Relaxed structures from a DFT study of CH2CHCCH adsorbed on Mo(110)

They can include metastable forms and reference structures, such as a clean host or a free molecule. Learned potentials proposed many of the starting structures, and made any amorphous part.

A slab (C4H4Mo64), relaxed in rev-vdW-DF2 with the first 32 atoms held:
72
Lattice="10.9074 0 0 -3.6358 10.2836 0 0 0 22.5" pbc="T T F"
Mo 0 0 6
Mo 2.727 0 6
Mo 5.454 0 6
Mo 8.181 0 6
Mo -0.909 2.571 6
Mo 1.818 2.571 6
Mo 4.545 2.571 6
Mo 7.272 2.571 6
Mo -1.818 5.142 6
Mo 0.909 5.142 6
Mo 3.636 5.142 6
Mo 6.363 5.142 6
Mo -2.727 7.713 6
Mo 0 7.713 6
Mo 2.727 7.713 6
Mo 5.454 7.713 6
Mo 0.909 1.285 8.226
Mo 3.636 1.285 8.226
Mo 6.363 1.285 8.226
Mo 9.089 1.285 8.226
Mo 0 3.856 8.226
Mo 2.727 3.856 8.226
Mo 5.454 3.856 8.226
Mo 8.181 3.856 8.226
Mo -0.909 6.427 8.226
Mo 1.818 6.427 8.226
Mo 4.545 6.427 8.226
Mo 7.272 6.427 8.226
Mo -1.818 8.998 8.226
Mo 0.909 8.998 8.226
Mo 3.636 8.998 8.226
Mo 6.363 8.998 8.226
Mo 1.807 2.562 10.448
Mo 0.89 5.114 10.431
Mo 5.461 7.737 10.447
Mo 0.004 0.001 10.47
Mo 2.73 0.006 10.463
Mo 5.464 0.001 10.478
Mo 8.195 0.016 10.453
Mo 4.539 2.58 10.472
Mo 7.271 2.573 10.461
Mo 9.995 2.568 10.466
Mo 3.615 5.137 10.462
Mo 6.357 5.142 10.466
Mo 9.086 5.144 10.46
Mo -2.727 7.713 10.457
Mo 0.006 7.713 10.471
Mo 2.739 7.715 10.475
Mo 0.908 1.305 12.602
Mo 3.656 1.29 12.599
Mo 6.337 1.311 12.616
Mo 9.076 1.26 12.594
Mo 5.511 3.835 12.636
Mo 0.022 3.87 12.591
Mo 2.736 3.894 12.639
Mo 8.192 3.86 12.603
Mo -0.948 6.444 12.61
Mo 7.295 6.436 12.608
Mo 1.725 6.455 12.617
Mo -1.801 9.006 12.599
Mo 6.359 8.99 12.599
Mo 4.599 6.4 12.675
Mo 0.905 9.038 12.684
Mo 3.638 8.998 12.659
C 3.161 7.087 14.141
C 2.173 8.099 14.216
C 4.151 4.858 14.42
H 3.138 4.352 14.618
C 4.118 6.279 14.829
H 4.93 4.271 14.954
H 1.758 8.357 15.205
H 4.771 6.65 15.624

A slab (C4H4Mo64), relaxed in rev-vdW-DF2 with the first 32 atoms held:
72
Lattice="10.9074 0 0 -3.6358 10.2836 0 0 0 22.5" pbc="T T F"
Mo 0 0 6
Mo 2.727 0 6
Mo 5.454 0 6
Mo 8.181 0 6
Mo -0.909 2.571 6
Mo 1.818 2.571 6
Mo 4.545 2.571 6
Mo 7.272 2.571 6
Mo -1.818 5.142 6
Mo 0.909 5.142 6
Mo 3.636 5.142 6
Mo 6.363 5.142 6
Mo -2.727 7.713 6
Mo 0 7.713 6
Mo 2.727 7.713 6
Mo 5.454 7.713 6
Mo 0.909 1.285 8.226
Mo 3.636 1.285 8.226
Mo 6.363 1.285 8.226
Mo 9.089 1.285 8.226
Mo 0 3.856 8.226
Mo 2.727 3.856 8.226
Mo 5.454 3.856 8.226
Mo 8.181 3.856 8.226
Mo -0.909 6.427 8.226
Mo 1.818 6.427 8.226
Mo 4.545 6.427 8.226
Mo 7.272 6.427 8.226
Mo -1.818 8.998 8.226
Mo 0.909 8.998 8.226
Mo 3.636 8.998 8.226
Mo 6.363 8.998 8.226
Mo 0.009 0.009 10.448
Mo 8.168 0.009 10.448
Mo 6.348 5.127 10.445
Mo 2.734 0.002 10.453
Mo -0.904 2.574 10.451
Mo 1.819 2.572 10.463
Mo 4.54 2.565 10.474
Mo 7.27 2.573 10.455
Mo -1.804 5.126 10.457
Mo 0.912 5.143 10.453
Mo 3.628 5.141 10.457
Mo -0.009 7.719 10.478
Mo 2.729 7.712 10.471
Mo 5.454 7.704 10.484
Mo 8.178 7.707 10.471
Mo 1.813 10.28 10.466
Mo 0.901 1.281 12.592
Mo 3.601 1.277 12.593
Mo 6.36 1.28 12.613
Mo 9.075 1.291 12.609
Mo 5.473 3.849 12.582
Mo 0.021 3.865 12.613
Mo 2.749 3.895 12.602
Mo 8.194 3.857 12.611
Mo 7.357 6.325 12.631
Mo -0.782 6.38 12.648
Mo 1.896 6.423 12.611
Mo 0.897 8.99 12.622
Mo 3.54 9.047 12.625
Mo 6.219 9.104 12.624
Mo 4.61 6.505 12.681
Mo -1.904 8.946 12.72
C 6.137 7.455 14.126
C 7.507 7.893 14.081
C -1.02 7.911 14.593
H -0.973 6.776 14.692
C -2.341 8.45 14.87
H 5.671 7.269 15.106
H -0.183 8.346 15.156
H -2.509 9.226 15.622

A slab (C4H4Mo64), relaxed in rev-vdW-DF2 with the first 32 atoms held:
72
Lattice="10.9074 0 0 -3.6358 10.2836 0 0 0 22.5" pbc="T T F"
Mo 0 0 6
Mo 2.727 0 6
Mo 5.454 0 6
Mo 8.181 0 6
Mo -0.909 2.571 6
Mo 1.818 2.571 6
Mo 4.545 2.571 6
Mo 7.272 2.571 6
Mo -1.818 5.142 6
Mo 0.909 5.142 6
Mo 3.636 5.142 6
Mo 6.363 5.142 6
Mo -2.727 7.713 6
Mo 0 7.713 6
Mo 2.727 7.713 6
Mo 5.454 7.713 6
Mo 0.909 1.285 8.226
Mo 3.636 1.285 8.226
Mo 6.363 1.285 8.226
Mo 9.089 1.285 8.226
Mo 0 3.856 8.226
Mo 2.727 3.856 8.226
Mo 5.454 3.856 8.226
Mo 8.181 3.856 8.226
Mo -0.909 6.427 8.226
Mo 1.818 6.427 8.226
Mo 4.545 6.427 8.226
Mo 7.272 6.427 8.226
Mo -1.818 8.998 8.226
Mo 0.909 8.998 8.226
Mo 3.636 8.998 8.226
Mo 6.363 8.998 8.226
Mo 2.754 0.026 10.433
Mo 5.464 0.025 10.44
Mo 0.924 5.133 10.445
Mo 1.82 2.577 10.452
Mo 4.546 2.585 10.467
Mo 7.272 2.567 10.463
Mo 9.999 2.56 10.45
Mo 6.359 5.128 10.46
Mo 9.079 5.119 10.452
Mo 3.626 5.152 10.475
Mo -0.001 7.739 10.476
Mo 2.706 7.722 10.481
Mo 5.464 7.701 10.486
Mo 8.176 7.709 10.473
Mo -3.624 10.279 10.473
Mo 4.541 10.278 10.459
Mo -0.952 6.301 12.531
Mo 0.886 1.323 12.612
Mo 3.636 1.284 12.572
Mo 6.337 1.263 12.592
Mo 9.089 1.26 12.604
Mo 0.019 3.804 12.602
Mo 8.165 3.827 12.592
Mo 2.712 3.879 12.608
Mo 5.483 3.881 12.6
Mo 4.527 6.452 12.604
Mo 3.635 8.98 12.597
Mo 1.785 6.408 12.686
Mo 7.302 6.449 12.728
Mo 0.888 8.942 12.708
Mo 6.344 9.008 12.655
Mo -1.793 9.096 12.66
C -1.887 7.496 14.093
C 7.693 8.105 14.162
C 0.688 7.668 14.552
H 0.79 6.553 14.71
C -0.716 8.162 14.651
H 7.374 8.523 15.133
H 1.356 8.16 15.274
H -0.894 8.922 15.426
